Relaxed surfaces of Mg2In2Te5 (C2)

Miller indices refer to the conventional cell with roughly a = 14.0 Å, b = 6.3 Å, c = 9.9 Å, beta = 135.0°. A slab's termination, or an adsorbate's site, needn't be the most stable one. Unless it was free, the lattice is the bulk crystal's, which may come from another functional.

A (001) slab (4 In, 4 Mg and 10 Te atoms), relaxed in r2SCAN:
18
Lattice="6.3575 0 0 -3.1787 7.0901 0 0 0 27.3665" pbc="T T F"
Te -1.631 5.066 6.981
Mg -0.379 3.137 8.334
Te 4.686 0.692 8.471
In 3.42 5.817 9.224
Te 1.676 3.631 10.149
In 3.322 1.35 10.845
Te -1.689 6.481 11.667
Mg -0.028 4.308 12.359
Te 4.917 2.009 13.008
Te 1.738 5.081 14.359
Mg 3.151 2.782 15.008
Te 1.49 0.609 15.7
In 0.143 5.74 16.522
Te -1.502 3.459 17.218
In 0.241 1.273 18.142
Te 1.508 6.398 18.896
Mg 2.8 3.953 19.033
Te 1.548 2.024 20.386

A (40-3) slab (8 In, 8 Mg and 20 Te atoms), relaxed in r2SCAN:
36
Lattice="6.3575 0 0 -3.1787 15.9017 0 0 0 26.4612" pbc="T T F"
Te 4.707 5.246 7.055
Te -1.771 9.907 7.091
In 3.623 7.579 7.975
Te -1.516 14.197 8.322
Mg 3.479 11.808 8.622
Te 1.675 2.749 8.846
In 0.069 4.996 9.184
Mg 0.266 0.444 9.331
Te 1.415 7.439 9.716
Te 1.381 11.495 10.403
In -0.023 13.927 10.698
Te 4.701 0.279 11.225
Mg 3.057 2.523 11.245
Te 4.718 4.802 11.556
Mg 2.987 7.06 12.018
Te -1.59 9.207 12.064
In 3.17 11.413 12.594
Te -1.757 13.796 12.951
Te 1.418 2.11 13.508
In -0.009 4.493 13.869
Te 1.59 6.701 14.391
Mg -0.192 8.843 14.436
Te 1.536 11.102 14.902
Mg -0.123 13.382 15.218
Te 1.525 15.628 15.234
In 3.158 1.978 15.757
Te 4.558 4.413 16.057
Te 4.597 8.463 16.738
Mg -2.913 15.461 17.129
In 3.246 10.901 17.274
Te -1.511 13.156 17.614
Mg 0.289 4.085 17.844
Te 1.672 1.705 18.136
In 0.442 8.318 18.489
Te 1.368 5.985 19.397
Te 1.543 10.642 19.412

A (20-1) slab (4 In, 4 Mg and 10 Te atoms), relaxed in r2SCAN:
18
Lattice="6.3575 0 0 -3.1787 7.1606 0 0 0 27.2714" pbc="T T F"
Te -1.678 5.198 7.047
Te 4.854 0.704 8.447
In 3.666 3.164 8.408
Mg -0.219 5.932 9.247
Te 1.473 3.677 10.142
Mg -0.09 1.338 10.778
Te -1.488 6.576 11.658
In 3.228 4.443 12.316
Te 4.607 2.069 12.951
Te 1.428 5.267 14.321
In 0.049 2.892 14.955
Te 1.691 0.759 15.614
Mg 3.089 5.997 16.493
Te 4.652 3.658 17.129
Mg 2.959 1.403 18.024
Te 1.675 6.631 18.824
In 0.487 4.172 18.863
Te 1.5 2.137 20.224

A (30-2) slab (10 In, 10 Mg and 25 Te atoms), relaxed in r2SCAN:
45
Lattice="6.3575 0 0 0 22.5386 0 0 0 23.6295" pbc="T T F"
Te 4.547 17.895 6.56
Te 4.775 8.917 6.993
Te 4.768 4.247 7.113
Te 4.743 13.345 7.227
Te 4.852 22.309 7.205
In 3.625 6.677 7.765
In 3.598 15.735 7.835
Mg 3.448 19.983 7.79
Mg 3.439 1.987 7.96
Te 1.669 11.134 9.26
Mg 6.092 9.161 9.405
In 0.054 13.38 9.416
Mg 6.239 4.3 9.511
Te 1.431 6.679 9.534
Te 1.441 15.861 9.626
Te 1.368 19.885 9.622
In 6.324 22.323 9.611
Te 1.509 2.097 9.831
Mg 3.015 11.14 11.678
Te 4.802 17.862 11.735
Te 4.568 4.31 11.788
In 3.161 6.756 11.834
Te 4.763 13.416 11.815
In 3.161 20.077 11.796
Te 4.568 22.523 11.841
Te 4.802 8.971 11.894
Mg 3.015 15.693 11.952
Te 1.509 2.197 13.798
In 6.324 4.51 14.019
Te 1.368 6.948 14.008
Te 1.441 10.972 14.004
Te 1.431 20.154 14.096
Mg 6.239 22.533 14.119
In 0.054 13.453 14.213
Mg 6.092 17.672 14.225
Te 1.669 15.699 14.37
Mg 3.439 2.307 15.669
Mg 3.448 6.85 15.839
In 3.598 11.098 15.795
In 3.625 20.156 15.864
Te 4.852 4.524 16.425
Te 4.743 13.488 16.403
Te 4.768 0.047 16.517
Te 4.775 17.916 16.637
Te 4.547 8.937 17.07
